Relaxed crystal structures

Sr3IrO5 (Immm), relaxed in r2SCAN:
{"group": "Immm", "cell": {"a": 3.89, "b": 6.206, "c": 12.087}, "sites": [["Sr", "2a", 0, 0, 0], ["Sr", "4i", 0, 0, 0.2896], ["Ir", "2d", 0.5, 0, 0.5], ["O", "2c", 0.5, 0.5, 0], ["O", "8l", 0, 0.2816, 0.1332]]}

Sr3IrO5 (P4/mbm), relaxed in r2SCAN:
{"group": "P4/mbm", "cell": {"a": 5.422, "c": 9.035}, "sites": [["Ir", "2a", 0, 0, 0], ["O", "4g", 0.1894, 0.6894, 0], ["O", "4e", 0, 0, 0.2289], ["Sr", "4f", 0, 0.5, 0.2168], ["Sr", "2b", 0, 0, 0.5], ["O", "2c", 0, 0.5, 0.5]]}

Sr3IrO5 (C2/c), relaxed in r2SCAN:
{"group": "C2/c", "cell": {"a": 23.739, "b": 9.734, "c": 6.927, "beta": 100.15}, "sites": [["Ir", "4c", 0.25, 0.25, 0], ["Ir", "8f", 0.4564, 0.2496, 0.6239], ["Sr", "8f", 0.3503, 0.2513, 0.3121], ["Sr", "8f", 0.3555, 0.6102, 0.3083], ["Sr", "4e", 0.5, 0.57, 0.75], ["Sr", "8f", 0.2216, 0.5687, 0.8604], ["Sr", "8f", 0.0658, 0.5757, 0.4857], ["O", "8f", 0.2974, 0.4217, 0.0925], ["O", "8f", 0.251, 0.1826, 0.286], ["O", "8f", 0.3234, 0.1427, 0.9917], ["O", "8f", 0.4137, 0.4187, 0.5113], ["O", "8f", 0.3816, 0.1606, 0.649], ["O", "8f", 0.4478, 0.1711, 0.3562], ["O", "4e", 0.5, 0.0805, 0.75], ["O", "8f", 0.4648, 0.3297, 0.9059]]}

Sr3IrO5 (P21), relaxed in r2SCAN:
{"group": "P2_1", "cell": {"a": 6.951, "b": 5.76, "c": 6.924, "beta": 77.34}, "sites": [["Ir", "2a", 0.1762, 0.25, 0.867], ["O", "2a", 0.033, 0.9797, 1.016], ["O", "2a", 0.3458, 0.5089, 0.7313], ["O", "2a", 0.3809, 0.0276, 0.738], ["O", "2a", 0.3036, 0.2814, 0.1054], ["O", "2a", 0.0333, 0.2145, 0.6319], ["Sr", "2a", 0.3329, 0.7329, 0.0622], ["Sr", "2a", 0.0596, 0.7645, 0.6881], ["Sr", "2a", 0.3852, 0.2564, 0.4281]]}

Sr3IrO5 (C2/c), relaxed in r2SCAN:
{"group": "C2/c", "cell": {"a": 12.319, "b": 5.891, "c": 7.675, "beta": 107.76}, "sites": [["Ir", "4a", 0, 0, 0], ["O", "4e", 0, 0.1, 0.25], ["Sr", "4e", 0, 0.5263, 0.25], ["O", "8f", 0.1225, 0.2452, 0.0376], ["O", "8f", 0.1266, 0.7673, 0.0877], ["Sr", "8f", 0.2115, 0.0092, 0.3578]]}

Sr3IrO5 (P-1), relaxed in r2SCAN:
{"group": "P-1", "cell": {"a": 6.921, "b": 6.952, "c": 16.896, "alpha": 80.73, "beta": 81.33, "gamma": 88.72}, "sites": [["Ir", "1a", 0, 0, 0], ["Ir", "2i", 0.168, 0.1683, 0.0906], ["Ir", "2i", 0.5773, 0.5852, 0.2935], ["Ir", "1b", 0, 0, 0.5], ["Sr", "2i", 0.3714, 0.3763, 0.194], ["Sr", "2i", 0.7943, 0.7991, 0.3919], ["Sr", "2i", 0.5545, 0.9003, 0.112], ["Sr", "2i", 0.8501, 0.2237, 0.2439], ["Sr", "2i", 0.6883, 0.0531, 0.6621], ["Sr", "2i", 0.1547, 0.4245, 0.3993], ["Sr", "2i", 1.0056, 0.2657, 0.8188], ["Sr", "2i", 0.3653, 0.7294, 0.5456], ["Sr", "2i", 0.2305, 0.5949, 0.976], ["O", "2i", 0.235, 0.8967, 0.0548], ["O", "2i", 0.1345, 0.2606, 0.971], ["O", "2i", 0.8749, 0.0786, 0.1079], ["O", "2i", 0.088, 0.4285, 0.1224], ["O", "2i", 0.19, 0.066, 0.2076], ["O", "2i", 0.4472, 0.2581, 0.0651], ["O", "2i", 0.3045, 0.6497, 0.2683], ["O", "2i", 0.5011, 0.2929, 0.322], ["O", "2i", 0.6745, 0.5529, 0.1792], ["O", "2i", 0.8496, 0.5157, 0.321], ["O", "2i", 0.6583, 0.8754, 0.2622], ["O", "2i", 0.484, 0.6145, 0.4108], ["O", "2i", 0.0706, 0.7262, 0.4677], ["O", "2i", 0.9703, 0.1092, 0.3835], ["O", "2i", 0.7128, 0.9207, 0.5229]]}

Sr3IrO5 (Pcca), relaxed in r2SCAN:
{"group": "Pcca", "cell": {"a": 5.419, "b": 36.164, "c": 5.423}, "sites": [["Sr", "4c", 0, 0.0348, 0.25], ["Sr", "4c", 0, 0.1752, 0.25], ["Sr", "4c", 0, 0.2833, 0.25], ["Sr", "4c", 0, 0.5362, 0.25], ["Sr", "4c", 0, 0.6442, 0.25], ["Sr", "4c", 0, 0.8959, 0.25], ["Ir", "4c", 0, 0.4098, 0.25], ["Ir", "4c", 0, 0.7706, 0.25], ["O", "4c", 0, 0.1043, 0.25], ["O", "4c", 0, 0.3525, 0.25], ["O", "4c", 0, 0.467, 0.25], ["O", "4c", 0, 0.7134, 0.25], ["O", "4c", 0, 0.8278, 0.25], ["O", "4c", 0, 0.9651, 0.25], ["O", "8f", 0.1883, 0.4098, 0.5604], ["O", "8f", 0.1885, 0.2294, 0.4397]]}

Sr3IrO5 (C2/c), relaxed in HSE06:
{"group": "C2/c", "cell": {"a": 23.702, "b": 9.782, "c": 6.893, "beta": 100.21}, "sites": [["Ir", "4c", 0.25, 0.25, 0], ["Ir", "8f", 0.4566, 0.2492, 0.6256], ["Sr", "8f", 0.3504, 0.2522, 0.3131], ["Sr", "8f", 0.3554, 0.609, 0.3096], ["Sr", "4e", 0.5, 0.5683, 0.75], ["Sr", "8f", 0.222, 0.5682, 0.8584], ["Sr", "8f", 0.0656, 0.5757, 0.4841], ["O", "8f", 0.2979, 0.4224, 0.0955], ["O", "8f", 0.2506, 0.1853, 0.2821], ["O", "8f", 0.3221, 0.1414, 0.9945], ["O", "8f", 0.4144, 0.417, 0.5129], ["O", "8f", 0.3819, 0.1624, 0.6515], ["O", "8f", 0.4472, 0.17, 0.3584], ["O", "4e", 0.5, 0.0818, 0.75], ["O", "8f", 0.4653, 0.3284, 0.9061]]}

Sr3IrO5 (C2/c), relaxed in HSE06:
{"group": "C2/c", "cell": {"a": 12.232, "b": 5.875, "c": 7.752, "beta": 108.2}, "sites": [["Ir", "4a", 0, 0, 0], ["O", "4e", 0, 0.1067, 0.25], ["Sr", "4e", 0, 0.5272, 0.25], ["O", "8f", 0.1212, 0.2427, 0.0342], ["O", "8f", 0.1267, 0.7695, 0.0885], ["Sr", "8f", 0.2099, 0.0106, 0.3566]]}

Sr3IrO5 (Pnnm), relaxed in r2SCAN:
{"group": "Pnnm", "cell": {"a": 11.75, "b": 11.779, "c": 3.797}, "sites": [["Sr", "4g", 0.1031, 0.3858, 0], ["Sr", "4g", 0.1256, 0.8323, 0], ["Sr", "4g", 0.3612, 0.5987, 0], ["Ir", "4g", 0.3708, 0.117, 0], ["O", "2a", 0, 0, 0], ["O", "2d", 0, 0.5, 0.5], ["O", "4g", 0.1271, 0.6123, 0], ["O", "4g", 0.2424, 0.2321, 0], ["O", "4g", 0.2615, 0.9831, 0], ["O", "4g", 0.4929, 0.2468, 0]]}
